Relaxed surfaces of YHfN2 (R-3m)

Miller indices refer to the conventional cell with roughly a = 3.3 Å, c = 16.5 Å. A slab's termination, or an adsorbate's site, needn't be the most stable one. Unless it was free, the lattice is the bulk crystal's, which may come from another functional.

A (10-14) slab with O added as an adsorbate (8 Hf, 16 N, 1 O and 8 Y atoms), relaxed in RPBE with the first 16 atoms held:
33
Lattice="6.6613 0 0 0 6.7281 0 0 0 22.5508" pbc="T T F"
N 0 3.595 6.449
N 3.331 3.595 6.449
Y 1.665 1.764 6.488
Y 4.996 1.764 6.488
N 0 6.7 6.522
N 3.331 6.7 6.522
Hf 1.665 5.144 6.645
Hf 4.996 5.144 6.645
N 1.665 5.21 8.722
N 4.996 5.21 8.722
N 1.665 1.649 8.835
N 4.996 1.649 8.835
Hf 0 0.102 8.885
Hf 3.331 0.102 8.885
Y 0 3.395 8.888
Y 3.331 3.395 8.888
N 0 0.145 11.2
N 3.33 0.145 11.2
Hf 1.665 1.655 11.218
Hf 4.996 1.653 11.233
Y 1.665 5.138 11.199
Y 4.996 5.153 11.239
N 3.353 3.299 11.311
N 6.639 3.299 11.311
N 1.665 1.87 13.37
Hf 0.005 3.348 13.399
Hf 3.326 3.349 13.399
N 4.996 1.784 13.53
N 1.665 4.79 13.476
N 4.996 4.869 13.653
Y 0.12 6.715 14.029
Y 3.211 6.715 14.029
O 1.666 0.042 15.423

A (10-14) slab with O added as an adsorbate (8 Hf, 16 N, 1 O and 8 Y atoms), relaxed in RPBE with the first 16 atoms held:
33
Lattice="6.6613 0 0 0 6.7281 0 0 0 22.5508" pbc="T T F"
N 0 3.595 6.449
N 3.331 3.595 6.449
Y 1.665 1.764 6.488
Y 4.996 1.764 6.488
N 0 6.7 6.522
N 3.331 6.7 6.522
Hf 1.665 5.144 6.645
Hf 4.996 5.144 6.645
N 1.665 5.21 8.722
N 4.996 5.21 8.722
N 1.665 1.649 8.835
N 4.996 1.649 8.835
Hf 0 0.102 8.885
Hf 3.331 0.102 8.885
Y 0 3.395 8.888
Y 3.331 3.395 8.888
N 3.331 0.125 11.176
N 0 0.166 11.227
Hf 1.624 1.704 11.218
Hf 5.037 1.704 11.218
Y 1.621 5.109 11.221
Y 5.04 5.109 11.221
N 0 3.29 11.339
N 3.331 3.329 11.306
N 1.814 1.764 13.356
N 4.847 1.764 13.356
Hf 3.331 3.341 13.394
Y 3.331 6.709 13.551
Hf 0 3.393 13.747
N 1.668 4.916 13.658
N 4.994 4.916 13.658
Y 0 0.297 13.988
O 0 2.112 15.242

A (10-14) slab (8 Hf, 16 N and 8 Y atoms), relaxed in RPBE with the first 16 atoms held:
32
Lattice="6.6613 0 0 0 6.7281 0 0 0 22.5508" pbc="T T F"
N 0 3.595 6.449
N 3.331 3.595 6.449
Y 1.665 1.764 6.488
Y 4.996 1.764 6.488
N 0 6.7 6.522
N 3.331 6.7 6.522
Hf 1.665 5.144 6.645
Hf 4.996 5.144 6.645
N 1.665 5.21 8.722
N 4.996 5.21 8.722
N 1.665 1.649 8.835
N 4.996 1.649 8.835
Hf 0 0.102 8.885
Hf 3.331 0.102 8.885
Y 0 3.395 8.888
Y 3.331 3.395 8.888
N 0 0.13 11.219
N 3.331 0.13 11.219
Hf 1.665 1.678 11.17
Hf 4.996 1.678 11.17
Y 1.665 5.116 11.166
Y 4.996 5.116 11.166
N 0 3.3 11.328
N 3.331 3.3 11.328
Hf 0 3.365 13.404
Hf 3.331 3.365 13.404
N 1.665 1.809 13.523
N 4.996 1.809 13.523
Y 0.001 0.017 13.566
Y 3.331 0.017 13.565
N 1.665 4.914 13.602
N 4.996 4.914 13.603
